Relaxed point defects in AgC2O2 (P21/c)

Each is one defect in a periodic cell, named by the atoms that it adds and removes. Nearby atoms may have rearranged, and its site needn't be the most stable one. Unless it was free, the lattice is the bulk crystal's, which may come from another functional.

One O vacancy (Ag24C48O47), relaxed in r2SCAN+rVV10:
119
Lattice="-9.8024 6.534 -0.9642 19.6047 0 1.9284 12.0768 -13.0679 -9.8633" pbc="T T T"
O 9.525 -10.915 -9.721
C 12.318 -12.049 -9.521
C 8.787 -6.995 -9.445
C 5.626 -6.726 -9.43
O 12.747 -10.893 -9.292
C 15.686 -11.999 -9.177
C 18.873 -12.244 -9.138
O 16.228 -10.888 -8.996
C 12.098 -6.698 -9
C 22.193 -12.052 -8.86
O 19.377 -11.137 -8.847
O 22.693 -10.912 -8.756
C 15.396 -6.776 -8.573
C 25.442 -12.091 -8.405
O 8.92 -7.502 -8.302
O 5.812 -7.243 -8.304
O 25.859 -10.933 -8.242
C 18.635 -6.774 -8.236
Ag 11.04 -9.533 -8.073
C 28.693 -12.068 -8.006
O 12.165 -7.095 -7.8
C 21.906 -6.758 -7.826
Ag 14.246 -9.598 -7.744
Ag 17.682 -9.685 -7.489
O 15.508 -7.189 -7.387
Ag 20.821 -9.708 -7.249
O 18.749 -7.248 -7.075
O 5.769 -4.133 -7.091
O 2.697 -3.745 -7.06
Ag 24.034 -9.668 -6.969
O 9.158 -4.147 -6.755
Ag 27.257 -9.707 -6.663
O 22.078 -7.207 -6.665
Ag 7.302 -6.487 -6.661
O 12.374 -4.041 -6.521
Ag 10.407 -6.528 -6.3
O 15.656 -3.969 -6.18
Ag 13.536 -6.596 -5.989
C 5.947 -3.683 -5.934
O -1.136 -1.206 -5.947
O 19.091 -3.945 -5.807
C 2.761 -3.527 -5.845
Ag 16.889 -6.422 -5.687
C 9.288 -3.67 -5.596
C 12.534 -3.595 -5.355
O 5.183 -1.326 -5.368
Ag 20.134 -6.47 -5.345
C 5.705 -2.451 -5.184
O 2.031 -1.275 -5.092
O 8.5 -1.31 -5.094
Ag 23.462 -6.365 -4.952
C 15.801 -3.535 -5.011
C 2.488 -2.42 -4.903
C 9.009 -2.431 -4.874
O 11.774 -1.244 -4.752
C 3.224 -4.312 -4.678
C 6.553 -4.29 -4.743
O 7.052 -5.416 -4.553
C 19.149 -3.574 -4.608
C 12.271 -2.377 -4.585
C 9.826 -4.271 -4.377
O 15.08 -1.169 -4.412
O 10.302 -5.406 -4.163
C 13.078 -4.234 -4.161
C 15.548 -2.313 -4.244
O 13.551 -5.38 -3.987
C 6.332 -3.045 -4.007
C 16.308 -4.188 -3.801
C 2.947 -3.205 -3.76
C 18.873 -2.378 -3.821
Ag -1.499 -0.178 -3.823
C 9.563 -3.022 -3.653
O 16.749 -5.347 -3.621
C 19.561 -4.28 -3.392
C 12.815 -3.022 -3.384
Ag 4.907 -0.172 -3.327
Ag 1.845 -0.025 -3.3
O 19.99 -5.44 -3.229
C 16.059 -2.965 -3.036
Ag 8.097 -0.257 -2.984
O 6.558 -2.563 -2.866
O 23.284 -5.469 -2.715
C 19.264 -3.079 -2.598
Ag 11.375 -0.331 -2.567
O 9.714 -2.539 -2.504
O 12.939 -2.594 -2.212
Ag 14.806 -0.23 -2.181
O -0.353 0.819 -2.057
Ag 4.141 -2.659 -2.017
Ag -2.069 3.084 -2.027
O 16.176 -2.523 -1.866
O 5.999 0.86 -1.625
O 2.771 1.055 -1.626
Ag 1.116 3.177 -1.644
O 19.319 -2.699 -1.403
Ag 4.414 3.199 -1.361
O 9.363 0.72 -1.331
O -4.416 4.481 -1.145
Ag 7.632 3.144 -1.019
Ag 11.366 3.067 -1.032
C -0.24 0.38 -0.883
O 12.683 0.617 -0.918
C -3.872 5.567 -0.838
C -7.073 5.79 -0.776
O 16.127 0.766 -0.56
C 6.206 0.316 -0.51
C 2.975 0.519 -0.501
O -0.91 4.495 -0.43
C -0.473 5.66 -0.308
C 9.559 0.318 -0.161
O 2.348 4.449 -0.024
C 2.815 5.608 0.116
O 5.691 4.485 0.211
C 12.854 0.263 0.269
C 6.104 5.65 0.403
C 16.175 0.345 0.62
O 8.862 4.529 0.614
C 9.32 5.67 0.821
O 12.021 4.678 0.915
